Relaxed structures: Pm-3m BaSnO3(100) on P42/mnm TiO2(100)

3 cells of BaSnO3(100) on 4 of TiO2(100), with [011] along [001]; the film is strained by +4.9% and +1.4% in the plane and −1.5% along its normal. The learned potential PET-MAD placed the film on the substrate, for up to three pairs of terminations. DFT then relaxed up to 6 Å on each side of the interface, with the rest of the substrate held and the rest of the film rigid, and the same atoms of each slab alone.

The interface (15 Ba, 109 O, 15 Sn and 32 Ti atoms), relaxed in r2SCAN+rVV10:
171
Lattice="-5.9148 0 0 -2.9574 -9.175 0 0 0 51.2" pbc="T T F"
O -5.917 -7.46 6.783
O -2.959 -7.46 6.783
O -5.917 -2.873 6.783
O -2.959 -2.873 6.783
Ti -7.397 -6.964 7.758
Ti -4.44 -6.964 7.758
Ti -4.44 -2.377 7.758
Ti -1.482 -2.377 7.758
O -5.912 -5.762 8.54
O -2.955 -5.762 8.54
O -5.912 -1.175 8.54
O -2.955 -1.175 8.54
O -7.393 -8.17 9.126
O -4.435 -8.17 9.126
O -4.435 -3.583 9.126
O -1.478 -3.583 9.126
Ti -5.925 -4.62 10
Ti -2.967 -4.62 10
Ti -5.925 -0.033 10
Ti -2.967 -0.033 10
O -7.394 -5.435 10.895
O -4.437 -5.435 10.895
O -4.437 -0.848 10.895
O -1.479 -0.848 10.895
O -5.914 -7.725 11.409
O -2.957 -7.725 11.409
O -5.914 -3.138 11.409
O -2.957 -3.138 11.409
Ti -7.393 -6.881 12.313
Ti -4.436 -6.881 12.313
Ti -4.436 -2.294 12.313
Ti -1.479 -2.294 12.313
O -5.915 -5.983 13.211
O -2.957 -5.983 13.211
O -5.915 -1.396 13.211
O -2.957 -1.396 13.211
O -7.393 -8.277 13.709
O -4.436 -8.277 13.709
O -4.436 -3.689 13.709
O -1.479 -3.689 13.709
Ti -5.915 -4.588 14.607
Ti -2.957 -4.588 14.607
Ti -2.957 0 14.607
Ti 0 0 14.607
O -7.394 -5.485 15.505
O -4.436 -5.485 15.505
O -4.436 -0.898 15.505
O -1.479 -0.898 15.505
O -5.915 -7.779 16.003
O -2.957 -7.779 16.003
O -5.915 -3.192 16.003
O -2.957 -3.192 16.003
Ti -7.393 -6.881 16.901
Ti -4.436 -6.881 16.901
Ti -4.436 -2.294 16.901
Ti -1.479 -2.294 16.901
O -5.915 -5.983 17.799
O -2.957 -5.983 17.799
O -5.915 -1.396 17.799
O -2.957 -1.396 17.799
O -7.393 -8.277 18.297
O -4.436 -8.277 18.297
O -4.436 -3.689 18.297
O -1.479 -3.689 18.297
Ti -5.915 -4.588 19.194
Ti -2.957 -4.588 19.194
Ti -2.957 0 19.194
Ti 0 0 19.194
O -7.395 -5.53 20.072
O -4.438 -5.506 20.06
O -4.438 -0.898 20.058
O -1.481 -0.885 20.071
O -5.924 -7.801 20.635
O -2.95 -7.8 20.635
O -5.939 -3.227 20.631
O -2.944 -3.227 20.628
Ti -7.393 -6.893 21.424
Ti -4.436 -6.966 21.541
Ti -4.403 -2.259 21.502
Ti -1.447 -2.202 21.513
O -5.919 -5.891 22.317
O -2.955 -5.892 22.316
O -5.91 -1.333 22.312
O -2.961 -1.335 22.312
O -4.437 -8.152 22.958
O -7.394 -8.107 23.018
O -4.435 -3.606 22.959
O -1.478 -3.522 23.122
Ti -5.911 -4.633 23.657
Ti -2.944 -4.648 23.669
Ti -8.794 -9.114 23.923
Ti -5.998 -9.118 23.925
O -4.439 -0.981 24.518
O -7.396 -5.571 24.581
O -4.436 -5.493 24.582
O -1.48 -0.983 24.558
O -5.946 -8.209 25.528
O -2.93 -8.206 25.527
O -5.824 -3.452 25.609
O -3.048 -3.451 25.614
Sn -1.478 -2.352 25.881
Sn -7.394 -6.951 26.142
Sn -4.437 -4.744 26.458
O -5.914 -5.924 27.06
O -2.96 -5.924 27.06
O -1.477 -1.647 27.775
Ba -4.437 -7.924 27.86
Ba -4.437 -1.313 28.022
O -7.394 -7.886 28.14
O -4.438 -3.916 28.282
Ba -1.48 -4.447 28.511
O -5.9 -9.156 30.125
O -2.973 -9.156 30.126
Sn -7.395 -7.568 30.132
O -5.926 -5.999 30.223
O -2.949 -5.999 30.222
Sn -4.437 -4.483 30.211
Sn -1.479 -1.448 30.232
O -5.937 -2.919 30.305
O -2.937 -2.919 30.304
O -7.395 -7.547 32.222
Ba -4.437 -7.547 32.222
O -4.437 -4.489 32.222
Ba -1.48 -4.489 32.222
Ba -4.437 -1.43 32.222
O -1.48 -1.43 32.222
O -5.916 -9.076 34.252
O -2.959 -9.076 34.252
Sn -7.395 -7.547 34.252
O -5.916 -6.018 34.252
O -2.959 -6.018 34.252
Sn -4.437 -4.489 34.252
O -5.916 -2.959 34.252
O -2.959 -2.959 34.252
Sn -1.48 -1.43 34.252
O -7.395 -7.547 36.283
Ba -4.437 -7.547 36.283
O -4.437 -4.489 36.283
Ba -1.48 -4.489 36.283
Ba -4.437 -1.43 36.283
O -1.48 -1.43 36.283
O -5.916 -9.076 38.313
O -2.959 -9.076 38.313
Sn -7.395 -7.547 38.313
O -5.916 -6.018 38.313
O -2.959 -6.018 38.313
Sn -4.437 -4.489 38.313
O -5.916 -2.959 38.313
O -2.959 -2.959 38.313
Sn -1.48 -1.43 38.313
O -7.395 -7.548 40.342
Ba -4.438 -7.549 40.302
O -4.437 -4.49 40.342
Ba -1.481 -4.49 40.302
Ba -4.438 -1.432 40.302
O -1.48 -1.431 40.342
O -5.916 -9.08 42.35
O -2.958 -9.079 42.351
Sn -7.393 -7.549 42.38
O -5.916 -6.021 42.351
O -2.959 -6.022 42.35
Sn -4.436 -4.491 42.38
O -5.916 -2.963 42.35
O -2.958 -2.962 42.351
Sn -1.478 -1.433 42.38
Ba -4.435 -7.547 44.211
Ba -1.478 -4.489 44.211
Ba -4.435 -1.43 44.211
O -7.394 -7.552 44.39
O -4.437 -4.494 44.39
O -1.48 -1.436 44.39

The strained slab of Pm-3m BaSnO3(100) alone (15 Ba, 45 O and 15 Sn atoms), relaxed in r2SCAN+rVV10:
75
Lattice="-5.9148 0 0 -2.9574 -9.175 0 0 0 32" pbc="T T F"
O -5.918 -9.07 6.923
O -2.96 -9.069 6.923
Sn -7.396 -7.54 6.901
O -5.918 -6.012 6.923
O -2.96 -6.01 6.922
Sn -4.439 -4.482 6.9
O -5.917 -2.953 6.921
O -2.96 -2.953 6.923
Sn -1.481 -1.423 6.901
Ba -4.439 -7.539 8.846
Ba -1.482 -4.482 8.845
Ba -4.439 -1.423 8.846
O -7.397 -7.539 8.892
O -4.44 -4.482 8.893
O -1.481 -1.424 8.893
O -5.918 -9.068 10.914
O -2.96 -9.069 10.915
Sn -7.397 -7.539 10.921
O -5.918 -6.01 10.915
O -2.961 -6.01 10.915
Sn -4.439 -4.481 10.921
O -5.918 -2.952 10.915
O -2.961 -2.952 10.915
Sn -1.482 -1.422 10.921
O -7.397 -7.538 12.94
Ba -4.44 -7.538 12.94
O -4.44 -4.48 12.94
Ba -1.482 -4.48 12.94
Ba -4.44 -1.421 12.94
O -1.482 -1.421 12.94
O -5.918 -9.067 14.971
O -2.961 -9.067 14.971
Sn -7.397 -7.538 14.971
O -5.918 -6.009 14.971
O -2.961 -6.009 14.971
Sn -4.44 -4.48 14.971
O -5.918 -2.95 14.971
O -2.961 -2.95 14.971
Sn -1.482 -1.421 14.971
O -7.397 -7.538 17.002
Ba -4.44 -7.538 17.002
O -4.44 -4.48 17.002
Ba -1.482 -4.48 17.002
Ba -4.44 -1.421 17.002
O -1.482 -1.421 17.002
O -5.918 -9.067 19.032
O -2.961 -9.067 19.032
Sn -7.397 -7.538 19.032
O -5.918 -6.009 19.032
O -2.961 -6.009 19.032
Sn -4.44 -4.48 19.032
O -5.918 -2.95 19.032
O -2.961 -2.95 19.032
Sn -1.482 -1.421 19.032
Ba -4.441 -7.54 21.021
Ba -1.483 -4.482 21.021
Ba -4.441 -1.423 21.021
O -7.397 -7.539 21.061
O -4.44 -4.481 21.061
O -1.482 -1.423 21.061
O -5.919 -9.071 23.069
O -2.961 -9.07 23.07
Sn -7.396 -7.541 23.099
O -5.918 -6.012 23.07
O -2.961 -6.013 23.069
Sn -4.438 -4.482 23.099
O -5.919 -2.955 23.069
O -2.961 -2.953 23.07
Sn -1.481 -1.424 23.099
Ba -4.438 -7.538 24.929
Ba -1.48 -4.48 24.929
Ba -4.438 -1.422 24.929
O -7.397 -7.543 25.109
O -4.439 -4.485 25.109
O -1.482 -1.427 25.109

The interface (15 Ba, 109 O, 15 Sn and 32 Ti atoms), relaxed in r2SCAN+rVV10:
171
Lattice="-5.9148 0 0 -2.9574 -9.175 0 0 0 51.84" pbc="T T F"
O -5.917 -7.46 6.583
O -2.959 -7.46 6.583
O -5.917 -2.873 6.583
O -2.959 -2.873 6.583
Ti -7.397 -6.964 7.558
Ti -4.44 -6.964 7.558
Ti -4.44 -2.377 7.558
Ti -1.482 -2.377 7.558
O -5.912 -5.762 8.34
O -2.955 -5.762 8.34
O -5.912 -1.175 8.34
O -2.955 -1.175 8.34
O -7.393 -8.17 8.926
O -4.435 -8.17 8.926
O -4.435 -3.583 8.926
O -1.478 -3.583 8.926
Ti -5.925 -4.62 9.8
Ti -2.967 -4.62 9.8
Ti -5.925 -0.033 9.8
Ti -2.967 -0.033 9.8
O -7.394 -5.435 10.695
O -4.437 -5.435 10.695
O -4.437 -0.848 10.695
O -1.479 -0.848 10.695
O -5.914 -7.725 11.209
O -2.957 -7.725 11.209
O -5.914 -3.138 11.209
O -2.957 -3.138 11.209
Ti -7.393 -6.881 12.113
Ti -4.436 -6.881 12.113
Ti -4.436 -2.294 12.113
Ti -1.479 -2.294 12.113
O -5.915 -5.983 13.011
O -2.957 -5.983 13.011
O -5.915 -1.396 13.011
O -2.957 -1.396 13.011
O -7.393 -8.277 13.509
O -4.436 -8.277 13.509
O -4.436 -3.689 13.509
O -1.479 -3.689 13.509
Ti -5.915 -4.588 14.407
Ti -2.957 -4.588 14.407
Ti -2.957 0 14.407
Ti 0 0 14.407
O -7.394 -5.485 15.305
O -4.436 -5.485 15.305
O -4.436 -0.898 15.305
O -1.479 -0.898 15.305
O -5.915 -7.779 15.803
O -2.957 -7.779 15.803
O -5.915 -3.192 15.803
O -2.957 -3.192 15.803
Ti -7.393 -6.881 16.701
Ti -4.436 -6.881 16.701
Ti -4.436 -2.294 16.701
Ti -1.479 -2.294 16.701
O -5.915 -5.983 17.599
O -2.957 -5.983 17.599
O -5.915 -1.396 17.599
O -2.957 -1.396 17.599
O -7.393 -8.277 18.096
O -4.436 -8.277 18.096
O -4.436 -3.689 18.096
O -1.479 -3.689 18.096
Ti -5.915 -4.588 18.994
Ti -2.957 -4.588 18.994
Ti -2.957 0 18.994
Ti 0 0 18.994
O -7.397 -5.446 19.912
O -4.436 -5.445 19.909
O -4.434 -0.858 19.9
O -1.483 -0.858 19.903
O -5.92 -7.734 20.428
O -2.957 -7.746 20.441
O -5.92 -3.16 20.422
O -2.958 -3.151 20.414
Ti -7.387 -6.896 21.312
Ti -4.445 -6.899 21.312
Ti -4.434 -2.316 21.294
Ti -1.486 -2.313 21.294
O -5.92 -1.284 22.142
O -5.916 -5.852 22.211
O -2.963 -5.882 22.201
O -2.961 -1.28 22.198
O -7.378 -8.06 22.791
O -4.465 -8.064 22.778
O -4.426 -3.473 22.761
O -1.497 -3.471 22.776
Ti -2.959 -4.668 23.544
Ti -5.922 -0.058 23.473
Ti -5.92 -4.609 23.564
Ti -2.97 -0.099 23.599
O -4.493 -0.622 24.511
O -1.444 -0.59 24.526
O -7.394 -5.14 24.563
O -4.444 -5.094 24.579
O -3.068 -6.444 27.036
O -6.029 -3.231 26.986
O -3.077 -0.084 27.038
Ba -6.052 -6.281 27.109
Ba -3.099 -3.227 27.158
Ba -0.125 -0.206 27.156
Sn -3.085 -6.325 29.025
O -4.557 -4.776 29.003
O -1.614 -4.77 29.005
Sn -6.044 -3.248 28.995
O -4.55 -1.725 29.03
O -1.614 -1.724 29.028
Sn -3.082 -0.165 29.031
O -7.515 -7.832 29.133
O -4.561 -7.834 29.131
O -6.042 -3.257 31.046
Ba -6.042 -6.293 31.076
O -3.085 -6.253 31.063
Ba -3.085 -3.248 31.075
O -3.083 -0.233 31.067
Ba -0.127 -0.199 31.082
O -7.521 -7.835 33.081
O -4.563 -7.835 33.081
Sn -3.084 -6.305 33.081
O -4.563 -4.776 33.081
O -1.606 -4.776 33.081
Sn -6.042 -3.247 33.081
O -4.563 -1.718 33.081
O -1.606 -1.718 33.081
Sn -3.084 -0.189 33.081
Ba -6.042 -6.305 35.112
O -3.084 -6.305 35.112
O -6.042 -3.247 35.112
Ba -3.084 -3.247 35.112
O -3.084 -0.189 35.112
Ba -0.127 -0.189 35.112
O -7.521 -7.835 37.142
O -4.563 -7.835 37.142
Sn -3.084 -6.305 37.142
O -4.563 -4.776 37.142
O -1.606 -4.776 37.142
Sn -6.042 -3.247 37.142
O -4.563 -1.718 37.142
O -1.606 -1.718 37.142
Sn -3.084 -0.189 37.142
Ba -6.042 -6.305 39.173
O -3.084 -6.305 39.173
O -6.042 -3.247 39.173
Ba -3.084 -3.247 39.173
O -3.084 -0.189 39.173
Ba -0.127 -0.189 39.173
O -7.52 -7.838 41.197
O -4.561 -7.837 41.196
Sn -3.082 -6.308 41.195
O -4.562 -4.779 41.197
O -1.603 -4.778 41.196
Sn -6.04 -3.25 41.195
O -4.561 -1.72 41.196
O -1.605 -1.721 41.197
Sn -3.082 -0.192 41.195
O -3.083 -6.308 43.219
O -6.041 -3.25 43.219
O -3.083 -0.192 43.219
Ba -6.041 -6.309 43.281
Ba -3.084 -3.251 43.281
Ba -0.126 -0.193 43.281
O -7.52 -7.838 45.197
O -4.56 -7.84 45.198
Sn -3.083 -6.31 45.216
O -4.563 -4.78 45.197
O -1.603 -4.782 45.198
Sn -6.041 -3.252 45.216
O -4.56 -1.723 45.198
O -1.605 -1.722 45.197
Sn -3.083 -0.193 45.216

The strained slab of Pm-3m BaSnO3(100) alone (15 Ba, 45 O and 15 Sn atoms), relaxed in r2SCAN+rVV10:
75
Lattice="-5.9148 0 0 -2.9574 -9.175 0 0 0 32" pbc="T T F"
O -3.102 -6.307 6.9
O -6.059 -3.249 6.9
O -3.102 -0.19 6.9
Ba -6.06 -6.306 7.083
Ba -3.103 -3.247 7.083
Ba -0.145 -0.189 7.083
O -7.539 -7.836 8.938
O -4.582 -7.836 8.938
Sn -3.103 -6.306 8.904
O -4.581 -4.777 8.938
O -1.624 -4.777 8.938
Sn -6.06 -3.248 8.904
O -4.582 -1.719 8.938
O -1.624 -1.719 8.938
Sn -3.103 -0.19 8.904
O -3.103 -6.306 10.948
O -6.06 -3.248 10.948
O -3.103 -0.189 10.948
Ba -6.06 -6.305 10.979
Ba -3.103 -3.247 10.979
Ba -0.145 -0.188 10.979
O -7.539 -7.834 12.971
O -4.582 -7.834 12.971
Sn -3.103 -6.305 12.971
O -4.582 -4.776 12.971
O -1.624 -4.776 12.971
Sn -6.06 -3.246 12.971
O -4.582 -1.717 12.971
O -1.624 -1.717 12.971
Sn -3.103 -0.188 12.971
Ba -6.06 -6.305 15.001
O -3.103 -6.305 15.001
O -6.06 -3.246 15.001
Ba -3.103 -3.246 15.001
O -3.103 -0.188 15.001
Ba -0.145 -0.188 15.001
O -7.539 -7.834 17.032
O -4.582 -7.834 17.032
Sn -3.103 -6.305 17.032
O -4.582 -4.776 17.032
O -1.624 -4.776 17.032
Sn -6.06 -3.246 17.032
O -4.582 -1.717 17.032
O -1.624 -1.717 17.032
Sn -3.103 -0.188 17.032
Ba -6.06 -6.305 19.062
O -3.103 -6.305 19.062
O -6.06 -3.246 19.062
Ba -3.103 -3.246 19.062
O -3.103 -0.188 19.062
Ba -0.145 -0.188 19.062
O -7.538 -7.837 21.087
O -4.579 -7.836 21.086
Sn -3.101 -6.308 21.085
O -4.581 -4.779 21.087
O -1.622 -4.778 21.086
Sn -6.058 -3.249 21.085
O -4.579 -1.719 21.086
O -1.623 -1.72 21.087
Sn -3.101 -0.191 21.085
O -3.102 -6.308 23.109
O -6.059 -3.249 23.109
O -3.102 -0.191 23.109
Ba -6.059 -6.309 23.17
Ba -3.102 -3.251 23.17
Ba -0.145 -0.192 23.17
O -7.538 -7.838 25.086
O -4.579 -7.839 25.087
Sn -3.102 -6.309 25.105
O -4.581 -4.779 25.086
O -1.621 -4.781 25.087
Sn -6.059 -3.251 25.105
O -4.579 -1.723 25.087
O -1.623 -1.721 25.086
Sn -3.102 -0.193 25.105
